Relaxed point defects in BaPdSe (P213)

Each is one defect in a periodic cell, named by the atoms that it adds and removes. Nearby atoms may have rearranged, and its site needn't be the most stable one. Unless it was free, the lattice is the bulk crystal's, which may come from another functional.

One Se vacancy (Ba24Pd24Se23), relaxed in r2SCAN:
71
Lattice="-6.8744 -6.8744 6.8744 -6.8744 6.8744 6.8744 6.8744 0 -27.4976" pbc="T T T"
Se 4.735 1.257 -25.347
Pd 0.637 4.074 -21.237
Ba 0.542 0.586 -20.01
Pd 4.145 -0.554 -19.85
Se 2.157 -2.11 -19.337
Se -2.183 1.322 -18.412
Ba -0.582 -2.884 -17.74
Ba -0.568 4.024 -17.724
Ba -4.012 -0.594 -16.561
Pd -0.623 -6.222 -16.508
Ba 2.788 -0.693 -16.484
Pd -0.677 0.593 -16.494
Se 1.306 2.125 -15.948
Se -1.259 -1.355 -14.97
Se -1.32 5.613 -14.983
Pd 0.768 -2.739 -14.272
Ba -2.91 2.868 -14.334
Ba -2.82 -4.124 -14.223
Ba -6.308 0.545 -13.181
Ba 0.585 0.654 -13.169
Pd -2.787 -0.636 -13.07
Se -4.708 -2.187 -12.427
Se -2.134 1.314 -11.588
Se -1.934 -5.686 -11.303
Pd -3.907 -4.124 -10.998
Ba -0.443 -2.797 -10.978
Pd -4.092 2.809 -10.958
Ba -0.663 4.15 -10.991
Ba -3.978 -0.58 -9.733
Pd -0.566 0.715 -9.642
Se -5.566 2.174 -8.987
Se -1.214 -1.294 -8.223
Pd -6.245 -2.807 -7.574
Ba -2.697 2.791 -7.581
Ba -2.795 -4.065 -7.54
Pd -2.769 -0.716 -6.296
Ba -6.202 0.562 -6.298
Ba 0.569 0.565 -6.249
Se -4.396 4.935 -5.694
Se -4.702 -2.224 -5.618
Se -2.219 1.26 -4.767
Pd -4.116 2.959 -4.141
Pd -4.116 -4.149 -3.951
Ba -4.071 -0.631 -2.851
Pd -0.71 0.645 -2.814
Pd -7.919 -0.097 -2.334
Se -5.543 2.139 -2.215
Se -5.719 -4.452 -2.005
Se -1.307 -1.289 -1.272
Pd -6.877 -2.281 -1.033
Pd -6.167 4.06 -0.666
Ba -2.84 2.882 -0.583
Ba -2.869 -3.991 -0.539
Pd -9.157 -1.069 -0.092
Ba -6.269 0.656 0.587
Pd -2.864 -0.675 0.661
Se -4.85 -2.158 1.221
Se -4.721 4.723 1.312
Se -9.065 1.295 2.112
Pd -4.148 -4.037 2.78
Ba -7.578 -2.805 2.794
Pd -4.043 2.801 2.828
Ba -7.458 4.005 2.889
Ba -4.043 -0.608 3.99
Pd -7.527 0.695 4.042
Ba -10.95 -0.464 4.088
Se -5.657 -4.71 4.714
Se -5.554 2.14 4.759
Se -8.186 -1.235 5.579
Pd -6.253 -2.758 6.24
Pd -9.689 -0.592 7.533
